Relaxed structures: Pm-3m Ca3BiN(110) on Pmc21 ScAlN2(110) [wurtzite (10-10)]

1 cell of Ca3BiN(110) on 1 of ScAlN2(110), with [001] along [001]; the film is strained by +1.2% and −1.6% in the plane and +0.2% along its normal. The learned potential PET-MAD placed the film on the substrate, for up to three pairs of terminations. DFT then relaxed up to 6 Å on each side of the interface, with the rest of the substrate held and the rest of the film rigid, and the same atoms of each slab alone.

The interface (14 Al, 7 Bi, 21 Ca, 35 N and 14 Sc atoms), relaxed in r2SCAN+rVV10:
91
Lattice="4.9339 0 0 0 6.7844 0 0 0 57.6" pbc="T T F"
Sc 2.516 4.677 6.947
N 4.404 1.122 7.064
N 4.497 4.73 7.106
Al 2.668 1.223 7.429
Sc 4.923 2.88 7.937
Al 0.035 6.357 7.913
N 1.935 6.409 7.88
N 2.164 2.896 8.042
Sc 2.455 6.293 9.907
N 4.607 6.376 9.876
N 4.436 2.754 9.965
Al 2.566 2.873 9.959
Al 0.078 1.21 10.839
N 1.969 1.298 10.769
N 2.157 4.477 10.927
Sc 4.924 4.517 10.882
N 4.626 1.225 12.744
Sc 2.464 1.184 12.767
Al 2.559 4.495 12.812
N 4.437 4.391 12.871
Al 0.092 2.847 13.738
N 1.97 2.951 13.68
N 2.159 6.117 13.806
Sc 4.931 6.158 13.783
N 4.626 2.852 15.64
Sc 2.464 2.81 15.663
Al 2.559 6.121 15.709
N 4.437 6.018 15.767
Al 0.092 4.473 16.634
N 1.97 4.577 16.576
N 2.159 0.959 16.703
Sc 4.931 1 16.68
N 4.626 4.478 18.536
Al 2.559 0.963 18.605
Sc 2.464 4.436 18.56
N 4.437 0.86 18.663
Al 0.092 6.1 19.53
N 1.97 6.203 19.472
N 2.159 2.585 19.599
Sc 4.931 2.627 19.576
N 4.618 6.134 21.418
Al 2.556 2.589 21.495
Sc 2.455 6.104 21.459
N 4.448 2.515 21.577
Al 0.102 0.943 22.412
N 1.979 1.066 22.411
N 2.134 4.223 22.404
Sc 4.918 4.32 22.436
N 4.619 0.92 24.327
Al 2.504 4.262 24.28
Sc 2.46 0.905 24.448
N 4.385 4.193 24.453
Al 0.179 2.598 24.902
N 2.049 5.811 25.205
N 1.929 2.749 25.25
Sc 0.055 5.923 25.504
Ca 2.462 3.971 27.222
Bi 0.005 5.588 28.601
Ca 0.043 2.154 28.762
N 2.538 2.373 28.839
Ca 2.505 0.469 30.215
Ca 2.516 3.899 30.528
Bi 0.046 2.262 32.138
Ca 0.041 5.704 32.13
N 2.508 5.691 32.129
Ca 2.51 0.604 33.841
Ca 2.51 3.996 33.841
Ca 0.043 2.3 35.568
N 2.51 2.3 35.568
Bi 0.043 5.692 35.568
Ca 2.51 0.604 37.295
Ca 2.51 3.996 37.295
Bi 0.043 2.3 39.022
Ca 0.043 5.692 39.022
N 2.51 5.692 39.022
Ca 2.51 0.604 40.749
Ca 2.51 3.996 40.749
Ca 0.043 2.3 42.476
N 2.51 2.3 42.476
Bi 0.043 5.692 42.476
Ca 2.51 0.604 44.203
Ca 2.51 3.996 44.203
Bi 0.04 2.255 45.893
Ca 0.043 5.705 45.913
N 2.507 5.698 45.896
Ca 2.51 3.905 47.494
Ca 2.512 0.497 47.805
N 2.506 2.434 49.329
Bi 0.043 5.589 49.332
Ca 0.044 2.136 49.364
Ca 2.507 4.151 50.694

The strained slab of Pm-3m Ca3BiN(110) alone (7 Bi, 21 Ca and 7 N atoms), relaxed in r2SCAN+rVV10:
35
Lattice="4.9339 0 0 0 6.7844 0 0 0 38.4" pbc="T T F"
Ca 2.513 4.193 7.53
Ca 0.046 2.179 8.865
N 2.513 2.469 8.892
Bi 0.046 5.615 8.867
Ca 2.513 0.511 10.4
Ca 2.513 3.921 10.723
Bi 0.046 2.275 12.299
Ca 0.047 5.724 12.302
N 2.513 5.716 12.297
Ca 2.514 0.627 14.016
Ca 2.514 4.02 14.016
Ca 0.047 2.324 15.743
N 2.514 2.324 15.743
Bi 0.047 5.716 15.743
Ca 2.514 0.627 17.47
Ca 2.514 4.02 17.47
Bi 0.047 2.324 19.197
Ca 0.047 5.716 19.197
N 2.514 5.716 19.197
Ca 2.514 0.627 20.924
Ca 2.514 4.02 20.924
Ca 0.047 2.324 22.652
N 2.514 2.324 22.652
Bi 0.047 5.716 22.652
Ca 2.514 0.627 24.379
Ca 2.514 4.02 24.379
Bi 0.044 2.279 26.069
Ca 0.048 5.729 26.088
N 2.511 5.721 26.072
Ca 2.515 3.928 27.669
Ca 2.516 0.521 27.98
Ca 0.048 2.16 29.54
N 2.51 2.458 29.505
Bi 0.047 5.613 29.507
Ca 2.512 4.175 30.87
